Relaxed surfaces of BaMg3Ag2 (P6/mmm)

Miller indices refer to the conventional cell with roughly a = 10.8 Å, c = 4.6 Å. A slab's termination, or an adsorbate's site, needn't be the most stable one. Unless it was free, the lattice is the bulk crystal's, which may come from another functional.

A (11-20) slab (12 Ag, 6 Ba and 18 Mg atoms), relaxed in r2SCAN with the first 15 atoms held:
36
Lattice="4.6371 0 0 0 18.5314 0 0 0 24.8896" pbc="T T F"
Mg 0 0 11.64
Ba 2.319 3.089 11.64
Ag 0 5.813 11.64
Ba 0 9.266 11.64
Ag 0 12.718 11.64
Ba 2.319 15.443 11.64
Mg 2.319 6.478 13.25
Mg 2.319 12.053 13.25
Mg 2.319 0 13.771
Ag 0 1.726 14
Ag 0 16.805 14
Mg 0 4.633 14.315
Mg 0 13.899 14.315
Ag 0 7.54 14.63
Ag 0 10.992 14.63
Mg 2.319 2.848 8.183
Mg 2.319 15.683 8.183
Mg 2.319 9.266 8.504
Ag 0 7.668 8.824
Ag 0 10.863 8.824
Mg 0 4.7 9.029
Mg 0 13.831 9.029
Ag 0 1.717 9.283
Ag 0 16.814 9.283
Mg 2.319 0 9.461
Mg 2.319 6.471 9.966
Mg 2.319 12.06 9.966
Mg 2.319 9.266 14.789
Mg 2.319 2.752 15.383
Mg 2.319 15.779 15.383
Ag 0 3.447 16.767
Mg 0 9.266 16.81
Ag 0 15.084 16.767
Ba 0 0 16.89
Ba 2.319 6.128 17.031
Ba 2.319 12.403 17.031

A (11-20) slab (12 Ag, 6 Ba and 18 Mg atoms), relaxed in r2SCAN with the first 16 atoms held:
36
Lattice="4.6371 0 0 0 18.5314 0 0 0 26.4991" pbc="T T F"
Ba 0 0 11.64
Ag 0 3.452 11.64
Ba 2.319 6.177 11.64
Mg 0 9.266 11.64
Ba 2.319 12.354 11.64
Ag 0 15.079 11.64
Mg 2.319 2.788 13.25
Mg 2.319 15.744 13.25
Mg 2.319 9.266 13.771
Ag 0 7.54 14
Ag 0 10.992 14
Mg 0 4.633 14.315
Mg 0 13.899 14.315
Ag 0 1.726 14.63
Ag 0 16.805 14.63
Mg 2.319 0 14.859
Mg 2.319 12.118 8.147
Mg 2.319 0.023 8.511
Ag 0 1.664 8.81
Ag 0 16.944 8.807
Mg 0 13.963 9.033
Mg 0 4.693 9.058
Ag 0 10.977 9.27
Ag 0 7.569 9.398
Mg 2.319 9.264 9.439
Mg 2.319 2.765 10.013
Mg 2.319 15.751 9.971
Mg 2.319 6.485 15.283
Mg 2.319 12.024 15.374
Ag 0 12.728 16.755
Mg 0 18.489 16.828
Ag 0 5.835 16.924
Ba 2.319 3.063 17.002
Ba 0 9.299 16.987
Ba 2.319 15.372 17.041
Mg 2.319 6.528 18.335

A (10-10) slab (12 Ag, 6 Ba and 18 Mg atoms), relaxed in r2SCAN with the first 17 atoms held:
36
Lattice="4.6371 0 0 0 10.6991 0 0 0 32.6053" pbc="T T F"
Mg 0 2.675 12.533
Mg 0 8.024 12.533
Ag 0 5.35 13.713
Ba 2.319 0 14.077
Mg 2.319 3.74 14.378
Mg 2.319 6.959 14.378
Ag 0 2.36 15.44
Ag 0 8.339 15.44
Mg 0 0 17.166
Mg 2.319 2.131 17.166
Ba 0 5.35 17.166
Mg 2.319 8.569 17.166
Ag 0 2.36 18.892
Ag 0 8.339 18.892
Mg 2.319 3.74 19.953
Mg 2.319 6.959 19.953
Ba 2.319 0 20.254
Ba 0 0 7.973
Mg 2.319 3.284 8.045
Mg 2.319 7.415 8.045
Mg 0 5.35 8.093
Ag 0 2.952 9.621
Ag 0 7.747 9.621
Mg 2.319 1.573 10.705
Mg 2.319 9.126 10.705
Ba 2.319 5.35 11.035
Ag 0 0 11.328
Ag 0 5.35 20.674
Mg 0 2.695 21.719
Mg 0 8.004 21.719
Ag 0 0 23.043
Mg 2.319 1.55 23.544
Mg 2.319 9.149 23.544
Ba 2.319 5.35 23.551
Ag 0 2.724 24.418
Ag 0 7.975 24.418

A (30-31) slab (24 Ag, 12 Ba and 36 Mg atoms), relaxed in r2SCAN with the first 32 atoms held:
72
Lattice="10.6991 0 0 5.3496 16.7147 0 0 0 25.7797" pbc="T T F"
Mg 1.61 0.384 11.506
Mg 9.09 0.384 11.506
Ag 2.99 8.676 11.605
Ag 7.709 8.676 11.605
Ba 5.35 0.218 11.756
Mg 3.219 5.789 11.756
Mg 7.48 5.789 11.756
Ba 5.35 11.361 11.756
Mg 8.024 14.147 11.756
Mg 13.374 14.147 11.756
Ag 2.99 2.903 11.907
Ag 7.709 2.903 11.907
Mg 9.09 11.194 12.006
Mg 12.309 11.194 12.006
Ag 10.699 13.492 12.739
Mg 5.35 7.719 13.041
Ba 10.699 7.719 13.041
Ag 10.699 1.946 13.344
Mg 1.61 4.244 14.076
Mg 9.09 4.244 14.076
Ag 7.709 12.535 14.175
Ag 13.689 12.535 14.175
Mg 2.675 1.291 14.326
Mg 8.024 1.291 14.326
Ba 5.35 4.077 14.326
Mg 3.219 9.649 14.326
Mg 7.48 9.649 14.326
Ba 5.35 15.22 14.326
Ag 2.99 6.762 14.478
Ag 7.709 6.762 14.478
Mg 9.09 15.053 14.577
Mg 12.309 15.053 14.577
Ba 5.35 16.627 7.963
Mg 10.699 16.641 8.191
Ag 5.35 10.986 8.485
Ba 5.35 7.412 9.012
Mg 6.951 13.257 8.991
Mg 14.447 13.257 8.991
Ba 10.699 13.005 9.092
Mg 3.213 1.927 9.209
Mg 7.486 1.927 9.209
Ag 2.994 4.78 9.23
Ag 7.706 4.78 9.23
Mg 8.003 10.235 9.262
Mg 13.395 10.235 9.262
Ag 8.309 15.737 9.344
Ag 13.089 15.737 9.344
Mg 9.124 7.303 9.494
Mg 12.274 7.303 9.494
Ag 10.699 9.623 10.058
Ba 10.699 3.856 10.417
Mg 5.35 3.795 10.469
Ag 5.35 14.829 10.784
Ag 5.35 0.58 15.371
Mg 5.35 11.596 15.532
Ba 10.699 11.701 15.779
Ag 10.699 5.788 16.047
Mg 9.133 8.168 16.56
Mg 12.265 8.168 16.56
Ag 7.895 16.406 16.624
Ag 13.504 16.406 16.624
Mg 2.662 5.187 16.837
Mg 8.037 5.187 16.837
Ag 7.666 10.712 16.823
Ag 13.732 10.712 16.823
Mg 7.192 13.611 16.869
Mg 14.207 13.611 16.869
Ba 10.699 2.212 16.972
Ba 5.35 8.01 17.05
Mg 3.771 2.21 17.06
Mg 6.929 2.21 17.06
Ag 5.35 4.487 17.573

A (21-30) slab (36 Ag, 18 Ba and 54 Mg atoms), relaxed in r2SCAN:
108
Lattice="9.2743 0 0 0 28.3072 0 0 0 26.3063" pbc="T T F"
Ba 0 0.058 7.993
Mg 0 13.673 8.067
Mg 2.328 9.422 8.519
Mg 6.946 9.422 8.519
Ag 0 10.947 8.53
Ag 4.637 10.99 8.703
Ag 0 25.077 8.749
Ag 4.637 25.159 8.746
Ba 2.323 22.401 8.861
Ba 6.951 22.401 8.861
Mg 2.329 3.204 9.198
Mg 6.945 3.204 9.198
Ag 0 7.982 9.173
Ag 4.637 7.988 9.174
Mg 2.344 12.371 9.504
Mg 6.93 12.371 9.504
Mg 0 19.32 9.661
Mg 4.637 19.333 9.688
Mg 0 5.12 9.786
Mg 4.637 5.136 9.778
Mg 2.312 25.975 9.993
Mg 6.962 25.975 9.993
Ba 2.317 16.128 10.111
Ba 6.957 16.128 10.111
Ag 0 2.295 10.455
Ag 4.637 2.271 10.512
Mg 2.32 7.005 10.462
Mg 6.954 7.005 10.462
Ag 4.637 13.364 10.831
Ag 0 13.536 10.836
Mg 2.325 0.664 10.983
Mg 6.949 0.664 10.983
Ag 4.637 27.317 10.996
Ag 0 27.298 11.108
Mg 4.637 24.338 11.35
Ag 0 21.503 11.361
Ag 4.637 21.497 11.389
Mg 0 24.318 11.382
Mg 2.313 19.645 11.627
Mg 6.961 19.645 11.627
Ba 0 10.095 11.701
Ba 4.637 10.062 11.735
Ag 0 17.863 12.098
Ag 4.637 17.863 12.087
Ag 0 6.713 12.17
Ag 4.637 6.7 12.166
Mg 2.31 13.187 12.575
Mg 6.964 13.187 12.575
Mg 2.321 22.712 12.626
Mg 6.954 22.712 12.626
Ba 2.317 4.033 12.677
Ba 6.957 4.033 12.677
Mg 4.637 0.988 13.144
Mg 4.637 15.147 13.116
Mg 0 1.034 13.163
Mg 0 15.182 13.19
Ba 2.32 26.296 13.629
Ba 6.954 26.296 13.629
Mg 2.317 7.617 13.68
Mg 6.958 7.617 13.68
Mg 2.327 17.142 13.731
Mg 6.947 17.142 13.731
Ag 0 23.629 14.14
Ag 4.637 23.616 14.137
Ag 0 12.466 14.219
Ag 4.637 12.466 14.208
Ba 4.637 20.234 14.605
Ba 0 20.267 14.571
Mg 2.324 10.684 14.679
Mg 6.95 10.684 14.679
Mg 4.637 6.011 14.925
Ag 0 8.833 14.917
Ag 4.637 8.826 14.946
Mg 0 5.992 14.957
Ag 4.637 3.031 15.198
Mg 2.312 1.358 15.323
Mg 6.962 1.358 15.323
Ag 0 3.012 15.311
Ag 4.637 16.793 15.47
Ag 0 16.965 15.476
Mg 2.317 23.324 15.844
Mg 6.957 23.324 15.844
Ag 0 28.059 15.795
Ag 4.637 28.034 15.852
Ba 2.32 14.202 16.195
Ba 6.954 14.202 16.195
Mg 2.325 4.354 16.313
Mg 6.95 4.354 16.313
Mg 0 25.193 16.529
Mg 4.637 25.21 16.52
Mg 0 10.996 16.618
Mg 4.637 11.009 16.645
Mg 2.293 17.958 16.803
Mg 6.981 17.958 16.803
Ag 0 22.341 17.132
Ag 4.637 22.347 17.134
Mg 2.308 27.125 17.109
Mg 6.966 27.125 17.109
Ba 2.314 7.928 17.445
Ba 6.96 7.928 17.445
Ag 0 5.17 17.56
Ag 4.637 5.252 17.557
Ag 0 19.339 17.603
Ag 4.637 19.382 17.776
Mg 2.309 20.907 17.787
Mg 6.965 20.907 17.787
Mg 4.637 16.656 18.239
Ba 4.637 1.963 18.313

A (20-21) slab (24 Ag, 12 Ba and 36 Mg atoms), relaxed in r2SCAN with the first 29 atoms held:
72
Lattice="10.6991 0 0 5.3496 13.1098 0 0 0 28.4921" pbc="T T F"
Ag 10.699 0.841 11.981
Ba 5.35 10.384 12.27
Mg 9.09 10.172 12.483
Mg 12.309 10.172 12.483
Mg 2.675 0.006 12.816
Mg 8.024 0.006 12.816
Mg 5.35 6.561 12.816
Ba 10.699 6.561 12.816
Mg 1.61 2.95 13.15
Mg 9.09 2.95 13.15
Ba 5.35 2.738 13.362
Ag 10.699 12.281 13.651
Ag 2.99 5.341 14.037
Ag 7.709 5.341 14.037
Mg 7.48 8.201 14.455
Mg 13.918 8.201 14.455
Ag 7.709 11.061 14.872
Ag 13.689 11.061 14.872
Ag 10.699 4.121 15.258
Ba 10.699 0.555 15.547
Mg 3.74 0.342 15.76
Mg 6.959 0.342 15.76
Mg 2.675 3.287 16.094
Mg 8.024 3.287 16.094
Mg 5.35 9.841 16.094
Ba 10.699 9.841 16.094
Mg 9.09 6.231 16.427
Mg 12.309 6.231 16.427
Ba 5.35 6.018 16.64
Mg 3.563 1.805 8.028
Mg 7.136 1.805 8.028
Ag 3.038 4.511 8.575
Ag 7.662 4.511 8.575
Ba 5.35 7.066 8.807
Ag 5.35 10.653 9.002
Mg 9.132 6.852 9.292
Mg 12.266 6.852 9.292
Ba 10.699 3.265 9.402
Mg 7.983 9.764 9.623
Mg 13.415 9.764 9.623
Mg 5.35 3.352 9.785
Mg 6.964 12.805 9.841
Mg 14.434 12.805 9.841
Ba 10.699 12.474 10.058
Ag 10.699 8.994 10.295
Ag 2.957 2.019 10.772
Ag 7.742 2.019 10.772
Mg 3.176 4.949 11.262
Mg 7.523 4.949 11.262
Ag 7.666 7.77 11.616
Ag 13.732 7.77 11.616
Ag 5.35 2.408 16.946
Ag 7.663 8.65 17.292
Ag 13.736 8.65 17.292
Mg 7.459 11.484 17.623
Mg 13.939 11.484 17.623
Ag 2.363 1.266 18.21
Ag 8.336 1.266 18.21
Ag 10.699 7.392 18.648
Mg 3.747 3.635 18.974
Mg 6.952 3.635 18.974
Ba 10.699 3.883 18.952
Mg 10.699 0.102 19.262
Mg 7.994 6.671 19.293
Mg 13.404 6.671 19.293
Ba 5.35 0.063 19.467
Mg 9.133 9.595 19.597
Mg 12.265 9.595 19.597
Ag 5.35 5.765 19.914
Ba 5.35 9.374 20.086
Ag 7.642 11.972 20.241
Ag 13.756 11.972 20.241

A (0001) slab (18 Ag, 9 Ba and 27 Mg atoms), relaxed in r2SCAN with the first 18 atoms held:
54
Lattice="10.6991 0 0 -5.3496 9.2657 0 0 0 27.3929" pbc="T T F"
Ba 0 0 12.537
Mg 5.35 0 12.537
Ag 2.99 1.726 12.537
Ag 7.709 1.726 12.537
Ag 0 3.452 12.537
Mg -2.675 4.633 12.537
Mg 2.675 4.633 12.537
Ag 5.35 5.813 12.537
Ag -2.36 7.54 12.537
Ag 2.36 7.54 12.537
Mg 3.219 0 14.856
Mg 7.48 0 14.856
Mg -1.61 2.788 14.856
Mg 1.61 2.788 14.856
Ba 5.35 3.089 14.856
Ba 0 6.177 14.856
Mg -3.74 6.478 14.856
Mg 3.74 6.478 14.856
Ba 0 0 7.743
Mg 5.35 0 7.863
Mg -2.675 4.633 7.863
Mg 2.675 4.633 7.863
Ag 2.971 1.715 8.026
Ag 7.728 1.715 8.026
Ag 0 3.43 8.026
Ag 5.35 5.835 8.026
Ag -2.379 7.551 8.026
Ag 2.379 7.551 8.026
Ba 5.35 3.089 10.143
Ba 0 6.177 10.143
Mg 3.196 0 10.253
Mg 7.503 0 10.253
Mg -1.598 2.768 10.253
Mg 1.598 2.768 10.253
Mg -3.752 6.498 10.253
Mg 3.752 6.498 10.253
Ba 0 0 17.189
Mg 5.35 0 17.155
Ag 3.049 1.761 17.157
Ag 7.65 1.761 17.157
Ag 0 3.521 17.157
Mg -2.675 4.633 17.155
Mg 2.675 4.633 17.155
Ag 5.35 5.745 17.157
Ag -2.3 7.505 17.157
Ag 2.3 7.505 17.157
Mg 3.216 0 19.369
Mg 7.483 0 19.369
Mg -1.608 2.785 19.369
Mg 1.608 2.785 19.369
Mg -3.741 6.48 19.369
Mg 3.741 6.48 19.369
Ba 5.35 3.089 19.594
Ba 0 6.177 19.594

A (21-31) slab (24 Ag, 12 Ba and 36 Mg atoms), relaxed in r2SCAN with the first 30 atoms held:
72
Lattice="11.6608 0 0 -1.2203 14.1065 0 0 0 26.9786" pbc="T T F"
Mg 9.629 2.569 11.535
Ag 10.762 5.238 11.571
Ba 4.61 12.078 11.626
Mg 1.289 7.126 11.808
Ag 10.441 11.839 11.9
Ba 1.844 3.208 12.092
Mg 1.234 10.261 12.092
Ag 3.688 8.684 12.284
Mg 1.179 13.397 12.376
Ag 4.587 1.178 12.613
Mg 5.72 3.847 12.648
Ba 9.519 8.445 12.558
Ag 6.431 6.654 12.804
Mg 11.106 0.256 13.217
Mg 8.596 4.812 13.489
Mg 7.986 11.866 13.489
Mg 6.087 9.369 13.761
Ag 10.762 2.971 14.174
Mg -0.187 5.778 14.33
Ba 7.674 1.18 14.421
Ag 0.945 8.447 14.366
Mg 3.133 10.334 14.602
Ag 1.844 0.941 14.695
Ba 3.688 6.416 14.887
Mg 3.078 13.47 14.887
Ag 5.532 11.892 15.078
Mg 4.243 2.499 15.171
Ag 6.431 4.386 15.407
Mg 7.564 7.055 15.443
Ba -0.298 11.653 15.352
Mg 3.676 12.327 8.225
Mg 2.469 3.18 8.505
Ba 2.761 8.715 8.75
Ag 5.878 10.662 8.804
Mg 6.518 13.488 8.81
Ag 8.978 1.916 8.996
Mg 11.082 3.867 9.019
Ba -1.127 14.081 9.18
Ag 8.561 8.704 9.305
Mg 10.892 7.037 9.362
Ba 7.564 5.179 9.588
Ag 1.608 5.556 9.554
Mg -0.653 10.165 9.64
Mg 3.879 0.642 9.832
Ag 1.488 12.018 9.872
Ag 4.634 3.355 10.158
Mg 8.087 11.2 10.435
Mg 6.735 1.557 10.727
Mg 6.089 8.586 10.722
Mg 4.145 6.067 10.966
Ag 7.766 13.862 11.347
Ag 8.25 9.851 15.632
Mg 1.36 3.497 15.933
Mg 10.482 8.032 16.249
Mg 11.081 1.062 16.267
Mg 7.868 12.519 16.489
Ag 0.895 6.247 16.956
Ag 2.882 11.66 17.038
Mg 1.591 9.074 17.212
Mg 4.972 13.553 17.338
Ba 9.577 4.42 17.397
Ag 3.877 4.046 17.528
Mg 6.227 2.565 17.629
Ag 8.594 0.921 17.669
Ba 5.515 9.675 17.793
Mg 6.096 5.793 17.92
Ag 8.273 7.74 17.975
Mg 9.644 10.279 18.143
Ba 2.681 0.599 18.195
Ag 9.883 13.12 18.157
Mg 3.187 6.647 18.499
Mg 1.458 4.183 18.831

A (30-31) slab (48 Ag, 24 Ba and 72 Mg atoms), relaxed in r2SCAN:
144
Lattice="10.6991 0 0 0 33.4294 0 0 0 26.0823" pbc="T T F"
Ba 0 33.33 7.982
Mg 5.35 33.331 8.254
Ag 5.35 10.984 8.472
Ag 0 27.654 8.498
Ba 5.35 7.405 9.021
Mg 3.767 13.249 9.017
Mg 6.932 13.249 9.017
Ba 5.35 29.678 9.047
Mg 1.609 29.931 9.013
Mg 9.091 29.931 9.013
Ba 0 13.264 9.101
Ba 0 24.052 9.051
Mg 2.665 10.266 9.209
Mg 8.034 10.266 9.209
Mg 2.649 26.886 9.247
Mg 8.05 26.886 9.247
Mg 3.246 1.938 9.263
Mg 7.453 1.938 9.263
Ag 3.004 4.787 9.298
Ag 7.695 4.787 9.298
Mg 1.812 18.526 9.27
Mg 8.887 18.526 9.27
Ag 2.295 21.415 9.36
Ag 8.404 21.415 9.36
Ag 2.957 32.433 9.36
Ag 7.742 32.433 9.36
Mg 1.569 7.311 9.502
Mg 9.13 7.311 9.502
Ag 2.552 15.741 9.51
Ag 8.147 15.741 9.51
Mg 3.765 23.938 9.528
Mg 6.934 23.938 9.528
Ag 0 9.669 9.987
Ag 5.35 26.272 10.009
Ba 5.35 20.459 10.215
Ba 0 3.876 10.436
Mg 5.35 3.809 10.539
Ag 5.35 14.876 10.716
Mg 0 20.514 10.688
Ag 0 31.523 10.754
Mg 1.586 0.405 11.477
Mg 9.113 0.405 11.477
Mg 3.779 17.152 11.497
Mg 6.92 17.152 11.497
Ag 3.028 8.675 11.553
Ag 7.671 8.675 11.553
Ag 2.316 25.334 11.6
Ag 8.383 25.334 11.6
Ba 5.35 11.353 11.716
Mg 2.732 30.849 11.75
Mg 7.967 30.849 11.75
Mg 3.234 5.828 11.824
Mg 7.465 5.828 11.824
Mg 2.661 14.115 11.79
Mg 8.038 14.115 11.79
Ba 0 16.851 11.834
Ba 0 28.037 11.756
Ba 5.35 0.206 11.857
Ag 2.441 19.629 11.923
Ag 8.258 19.629 11.923
Mg 2.158 22.508 11.873
Mg 8.541 22.508 11.873
Ag 2.949 2.917 11.97
Ag 7.75 2.917 11.97
Mg 1.554 11.178 11.96
Mg 9.145 11.178 11.96
Mg 3.782 27.859 11.963
Mg 6.917 27.859 11.963
Ag 5.35 30.159 12.724
Ag 0 13.421 12.784
Ba 0 7.737 13.031
Mg 5.35 7.75 13.028
Mg 0 24.402 13.054
Ba 5.35 24.415 13.051
Ag 5.35 18.731 13.298
Ag 0 1.994 13.358
Mg 1.568 4.294 14.119
Mg 9.131 4.294 14.119
Mg 3.796 20.974 14.122
Mg 6.903 20.974 14.122
Ag 2.4 29.236 14.113
Ag 8.299 29.236 14.113
Mg 3.191 9.645 14.209
Mg 7.508 9.645 14.209
Ag 2.909 12.524 14.159
Ag 7.79 12.524 14.159
Ba 5.35 15.302 14.249
Ba 0 31.947 14.226
Mg 2.617 1.304 14.332
Mg 8.082 1.304 14.332
Ba 5.35 4.115 14.326
Mg 2.688 18.037 14.292
Mg 8.011 18.037 14.292
Mg 2.116 26.324 14.258
Mg 8.584 26.324 14.258
Ba 0 20.799 14.367
Ag 3.034 6.819 14.482
Ag 7.665 6.819 14.482
Ag 2.322 23.478 14.529
Ag 8.378 23.478 14.529
Mg 1.571 15 14.586
Mg 9.128 15 14.586
Mg 3.763 31.748 14.605
Mg 6.936 31.748 14.605
Ag 5.35 0.629 15.328
Mg 5.35 11.638 15.395
Ag 0 17.276 15.367
Mg 0 28.343 15.543
Ba 5.35 28.276 15.646
Ba 0 11.694 15.867
Ag 0 5.881 16.073
Ag 5.35 22.483 16.095
Mg 1.585 8.215 16.555
Mg 9.114 8.215 16.555
Ag 2.797 16.411 16.573
Ag 7.902 16.411 16.573
Mg 3.781 24.842 16.58
Mg 6.918 24.842 16.58
Ag 3.054 10.738 16.722
Ag 7.645 10.738 16.722
Ag 2.392 33.149 16.722
Ag 8.307 33.149 16.722
Mg 2.701 5.267 16.835
Mg 7.998 5.267 16.835
Mg 3.538 13.626 16.812
Mg 7.161 13.626 16.812
Ag 2.346 27.365 16.784
Ag 8.354 27.365 16.784
Mg 2.103 30.215 16.82
Mg 8.596 30.215 16.82
Mg 2.684 21.886 16.873
Mg 8.015 21.886 16.873
Ba 0 2.474 17.035
Ba 5.35 8.101 17.032
Ba 5.35 18.889 16.981
Mg 3.741 2.222 17.069
Mg 6.958 2.222 17.069
Mg 1.583 18.903 17.065
Mg 9.117 18.903 17.065
Ba 0 24.747 17.062
Ag 5.35 4.499 17.584
Ag 0 21.168 17.61
Mg 0 32.251 17.828
Ba 5.35 32.252 18.101

A (11-20) slab (24 Ag, 12 Ba and 36 Mg atoms), relaxed in r2SCAN:
72
Lattice="4.6371 0 0 0 37.0628 0 0 0 26.4991" pbc="T T F"
Ba 2.319 3.167 7.905
Ba 2.319 33.898 7.873
Mg 0 0.006 8.096
Ba 0 27.803 8.123
Ag 0 31.232 8.202
Ag 0 5.84 8.268
Mg 2.319 6.547 9.616
Mg 2.319 30.538 9.566
Mg 2.319 24.931 9.652
Mg 2.319 12.163 9.785
Mg 2.319 0.007 10.104
Mg 2.319 18.511 10.098
Ag 0 1.811 10.221
Ag 0 35.264 10.2
Ag 0 16.936 10.449
Ag 0 20.097 10.409
Mg 0 23.069 10.63
Mg 0 32.462 10.648
Mg 0 4.64 10.681
Mg 0 13.958 10.696
Ag 0 7.642 10.849
Ag 0 11.001 10.876
Ag 0 25.962 10.89
Ag 0 29.505 10.966
Mg 2.319 9.314 11.06
Mg 2.319 27.761 11.137
Mg 2.319 15.737 11.606
Mg 2.319 21.304 11.575
Mg 2.319 34.304 11.636
Mg 2.319 2.777 11.651
Ag 0 3.428 13.25
Ba 2.319 6.223 13.25
Mg 0 9.296 13.25
Ba 2.319 12.349 13.25
Ag 0 15.135 13.25
Ba 0 18.547 13.25
Ag 0 21.924 13.25
Ba 2.319 24.622 13.25
Mg 0 27.731 13.25
Ba 2.319 30.892 13.25
Ag 0 33.643 13.25
Ba 0 37.048 13.25
Mg 2.319 2.777 14.848
Mg 2.319 15.737 14.893
Mg 2.319 21.304 14.924
Mg 2.319 34.304 14.863
Mg 2.319 9.314 15.439
Mg 2.319 27.761 15.363
Ag 0 29.505 15.533
Ag 0 7.642 15.65
Ag 0 11.001 15.623
Ag 0 25.962 15.609
Mg 0 4.64 15.818
Mg 0 13.958 15.803
Mg 0 23.069 15.87
Mg 0 32.462 15.852
Ag 0 16.936 16.05
Ag 0 20.097 16.09
Ag 0 1.811 16.278
Ag 0 35.264 16.299
Mg 2.319 0.007 16.396
Mg 2.319 18.511 16.401
Mg 2.319 12.163 16.715
Mg 2.319 24.931 16.847
Mg 2.319 6.547 16.883
Mg 2.319 30.538 16.933
Ag 0 5.84 18.231
Ag 0 31.232 18.297
Mg 0 0.006 18.403
Ba 0 27.803 18.377
Ba 2.319 3.167 18.594
Ba 2.319 33.898 18.626

A (21-31) slab (48 Ag, 24 Ba and 72 Mg atoms), relaxed in r2SCAN:
144
Lattice="14.1592 0 0 2.0099 23.2348 0 0 0 26.9786" pbc="T T F"
Mg 12.035 2.892 8.133
Mg 4.933 2.681 8.245
Mg 9.8 4.831 8.499
Mg 11.139 16.182 8.6
Ba 1.436 3.927 8.721
Ag 3.105 0.611 8.795
Ag 3.897 12.026 8.827
Ba 2.629 15.455 8.794
Mg 7.886 22.993 8.834
Mg 6.711 11.533 8.861
Mg 10.9 7.677 9.05
Ag 9.102 9.927 9.094
Mg 12.015 19.196 9.071
Ag 10.266 21.474 9.09
Ba 6.964 7.335 9.157
Ba 8.14 18.883 9.171
Mg 14.091 7.58 9.332
Ag 1.81 9.735 9.31
Mg 15.267 19.154 9.342
Ag 2.938 21.354 9.287
Ag 12.421 5.324 9.446
Ag 13.608 16.944 9.545
Ba 12.488 11.049 9.596
Ba 13.616 22.603 9.571
Mg 3.056 7.189 9.669
Mg 4.179 18.798 9.671
Mg 8.256 14.982 9.764
Mg 7.377 3.471 9.883
Ag 4.745 4.9 9.893
Ag 5.835 16.544 9.998
Ag 10.045 2.496 10.071
Ag 10.884 14.068 10.269
Mg 5.475 21.596 10.401
Mg 4.352 9.962 10.501
Mg 0.97 0.621 10.649
Mg 1.878 12.199 10.72
Mg 8.103 0.546 10.762
Mg 8.965 12.116 10.821
Mg 13.712 14.397 10.89
Mg 12.811 2.744 11.015
Ag 8.143 21.684 11.348
Ag 7.024 10.057 11.366
Ag 13.465 19.515 11.54
Ba 4.536 1.76 11.642
Ag 12.346 7.891 11.562
Mg 9.788 9.143 11.635
Ba 5.453 13.407 11.623
Mg 10.895 20.747 11.637
Mg 14.064 5.536 11.774
Mg 15.164 17.157 11.812
Ag 4.835 7.541 11.872
Ag 5.938 19.207 11.875
Mg 3.003 5.274 12.118
Ba 10.071 5.3 12.146
Ba 11.138 16.908 12.135
Ag 1.259 3.013 12.211
Ag 2.211 14.613 12.187
Mg 4.055 16.921 12.168
Mg 6.186 5.058 12.376
Mg 7.268 16.686 12.386
Ba 2.59 20.488 12.53
Ag 7.873 2.714 12.64
Ba 1.475 8.84 12.563
Ag 8.834 14.307 12.602
Ag 13.161 0.427 12.714
Mg 10.451 1.36 12.666
Ag 14.073 12.058 12.701
Mg 11.381 12.927 12.732
Mg 7.383 7.851 13.194
Mg 8.47 19.49 13.19
Mg 5.017 10.017 13.503
Mg 12.096 10.016 13.5
Mg 6.105 21.657 13.476
Mg 13.186 21.658 13.479
Mg 1.729 0.588 13.784
Mg 2.652 12.184 13.788
Mg 13.9 18.747 14.247
Ag 1.239 5.725 14.339
Mg 12.82 7.079 14.312
Ag 10.11 8.012 14.264
Ag 11.209 19.616 14.277
Ba 8.532 11.186 14.448
Ag 2.288 17.366 14.377
Ba 9.647 22.834 14.416
Mg 2.926 3.381 14.602
Mg 3.854 14.988 14.592
Ba 13.2 3.139 14.833
Ag 7.853 5.426 14.768
Mg 7.067 14.753 14.811
Ba 14.143 14.765 14.844
Ag 8.911 17.061 14.791
Mg 6.109 3.165 14.86
Ag 4.277 0.898 15.106
Ag 5.184 12.467 15.104
Mg 9.207 2.903 15.204
Mg 10.117 14.517 15.167
Ba 4.576 6.679 15.337
Mg 14.386 10.927 15.341
Mg 15.493 22.531 15.343
Ag 10.926 0.548 15.417
Ag 11.816 12.159 15.438
Ba 5.669 18.267 15.356
Ag 2.979 9.99 15.63
Ag 4.098 21.617 15.613
Mg 10.461 5.696 15.963
Mg 11.569 17.277 16.089
Mg 1.009 7.893 16.216
Mg 2.157 19.558 16.157
Mg 8.142 7.818 16.329
Mg 9.244 19.475 16.258
Mg 6.77 21.712 16.477
Mg 5.647 10.078 16.577
Ag 14.397 17.606 16.709
Ag 13.227 5.943 16.908
Ag 5.287 15.13 16.981
Ag 4.367 3.539 17.086
Mg 1.735 4.968 17.095
Mg 2.865 16.692 17.215
Mg 6.056 1.25 17.309
Mg 6.943 12.876 17.308
Ba 11.665 9.071 17.408
Ag 11.673 14.73 17.433
Ba 12.793 20.625 17.382
Ag 10.85 3.115 17.533
Mg 9.18 0.859 17.646
Mg 10.014 12.52 17.636
Ag 8.184 10.32 17.692
Ag 9.312 21.939 17.669
Ba 2.148 1.104 17.821
Ba 2.982 12.791 17.807
Mg 12.371 0.762 17.928
Ag 15.015 10.2 17.889
Mg 13.266 12.478 17.908
Ag 2.02 21.747 17.885
Mg 3.236 8.681 18.144
Mg 4.411 20.141 18.118
Ag 6.007 7.828 18.184
Ba 8.493 16.219 18.184
Ag 7.224 19.648 18.152
Ba 7.676 4.512 18.257
Mg 14.142 15.491 18.378
Mg 13.471 3.608 18.48
Mg 4.179 5.758 18.733
Mg 11.236 5.547 18.845
